Relaxed surfaces of Pd3Au (P63/mmc)

Miller indices refer to the conventional cell with roughly a = 5.6 Å, c = 4.7 Å. A slab's termination, or an adsorbate's site, needn't be the most stable one. Unless it was free, the lattice is the bulk crystal's, which may come from another functional.

A (0001) slab (4 Au and 12 Pd atoms), relaxed in RPBE:
16
Lattice="5.6721 0 0 -2.8361 4.9122 0 0 0 21.3813" pbc="T T F"
Au 2.836 1.637 7.101
Pd 0 1.628 7.179
Pd -1.426 4.098 7.179
Pd 1.426 4.098 7.179
Pd 1.41 0.814 9.52
Pd 4.262 0.814 9.52
Au 0 3.275 9.515
Pd 2.836 3.284 9.52
Pd 0 1.628 11.861
Au 2.836 1.637 11.867
Pd -1.426 4.098 11.861
Pd 1.426 4.098 11.861
Pd 1.41 0.814 14.203
Pd 4.262 0.814 14.203
Pd 2.836 3.284 14.203
Au 0 3.275 14.281

A (0001) slab with O added as an adsorbate (4 Au, 1 O and 12 Pd atoms), relaxed in RPBE with the first 8 atoms held:
17
Lattice="5.6721 0 0 -2.8361 4.9122 0 0 0 21.3813" pbc="T T F"
Pd 0 1.628 5.929
Au 2.836 1.637 5.851
Pd -1.426 4.098 5.929
Pd 1.426 4.098 5.929
Pd 1.41 0.814 8.27
Pd 4.262 0.814 8.27
Au 0 3.275 8.265
Pd 2.836 3.284 8.27
Pd 0 1.624 10.603
Pd -1.43 4.1 10.603
Pd 1.43 4.1 10.603
Au 2.836 1.637 10.687
Pd 1.451 0.838 13.02
Pd 4.221 0.838 13.02
Pd 2.836 3.236 13.02
Au 0 3.275 12.965
O 0 0 14.123

A (0001) slab with O added as an adsorbate (4 Au, 1 O and 12 Pd atoms), relaxed in RPBE with the first 8 atoms held:
17
Lattice="5.6721 0 0 -2.8361 4.9122 0 0 0 21.3813" pbc="T T F"
Pd 0 1.628 5.929
Au 2.836 1.637 5.851
Pd -1.426 4.098 5.929
Pd 1.426 4.098 5.929
Pd 1.41 0.814 8.27
Pd 4.262 0.814 8.27
Au 0 3.275 8.265
Pd 2.836 3.284 8.27
Pd 0 1.63 10.627
Au 2.836 1.637 10.63
Pd -1.424 4.097 10.627
Pd 1.424 4.097 10.627
Pd 1.375 0.794 13.035
Pd 4.298 0.794 13.035
Au 0 3.275 12.993
Pd 2.836 3.325 13.035
O 2.836 1.637 14.131

A (0001) slab with OH added as an adsorbate (4 Au, 1 H, 1 O and 12 Pd atoms), relaxed in RPBE with the first 8 atoms held:
18
Lattice="5.6721 0 0 -2.8361 4.9122 0 0 0 21.3813" pbc="T T F"
Pd 0 1.628 5.929
Au 2.836 1.637 5.851
Pd -1.426 4.098 5.929
Pd 1.426 4.098 5.929
Pd 1.41 0.814 8.27
Pd 4.262 0.814 8.27
Au 0 3.275 8.265
Pd 2.836 3.284 8.27
Pd -0.018 1.608 10.592
Pd -1.453 4.092 10.592
Pd 1.41 4.089 10.628
Au 2.844 1.642 10.694
Pd 1.325 0.764 12.902
Au -0.158 3.184 12.962
Pd 4.128 0.747 13.064
Pd 2.711 3.201 13.064
O 2.069 4.468 14.687
H 0.021 0.01 15.042

A (0001) slab with OH added as an adsorbate (4 Au, 1 H, 1 O and 12 Pd atoms), relaxed in RPBE with the first 8 atoms held:
18
Lattice="5.6721 0 0 -2.8361 4.9122 0 0 0 21.3813" pbc="T T F"
Pd 0 1.628 5.929
Au 2.836 1.637 5.851
Pd -1.426 4.098 5.929
Pd 1.426 4.098 5.929
Pd 1.41 0.814 8.27
Pd 4.262 0.814 8.27
Au 0 3.275 8.265
Pd 2.836 3.284 8.27
Pd 0 1.619 10.598
Pd -1.434 4.102 10.598
Pd 1.434 4.102 10.598
Au 2.836 1.637 10.705
Au 0 3.274 12.945
Pd 1.451 0.837 13.006
Pd 4.221 0.837 13.006
Pd 2.836 3.236 13.007
O 2.836 4.911 14.433
H 2.836 4.908 15.404

A (0001) slab with OH added as an adsorbate (4 Au, 1 H, 1 O and 12 Pd atoms), relaxed in RPBE with the first 8 atoms held:
18
Lattice="5.6721 0 0 -2.8361 4.9122 0 0 0 21.3813" pbc="T T F"
Pd 0 1.628 5.929
Au 2.836 1.637 5.851
Pd -1.426 4.098 5.929
Pd 1.426 4.098 5.929
Pd 1.41 0.814 8.27
Pd 4.262 0.814 8.27
Au 0 3.275 8.265
Pd 2.836 3.284 8.27
Pd 0 1.618 10.639
Au 2.836 1.637 10.625
Pd -1.435 4.103 10.639
Pd 1.435 4.103 10.639
Pd 1.398 0.807 13.008
Pd 4.274 0.807 13.008
Au 0 3.275 12.99
Pd 2.836 3.298 13.008
O 2.836 1.637 14.518
H 2.836 1.637 15.491

A (0001) slab with OH added as an adsorbate (4 Au, 1 H, 1 O and 12 Pd atoms), relaxed in RPBE with the first 8 atoms held:
18
Lattice="5.6721 0 0 -2.8361 4.9122 0 0 0 21.3813" pbc="T T F"
Pd 0 1.628 5.929
Au 2.836 1.637 5.851
Pd -1.426 4.098 5.929
Pd 1.426 4.098 5.929
Pd 1.41 0.814 8.27
Pd 4.262 0.814 8.27
Au 0 3.275 8.265
Pd 2.836 3.284 8.27
Pd 0 1.62 10.608
Au 2.836 1.642 10.638
Pd -1.434 4.086 10.643
Pd 1.434 4.086 10.643
Pd 1.415 0.788 12.954
Pd 4.257 0.788 12.954
Au 0 3.247 13.016
Pd 2.836 3.264 13.077
O 2.836 3.068 15.057
H 2.836 3.968 15.435
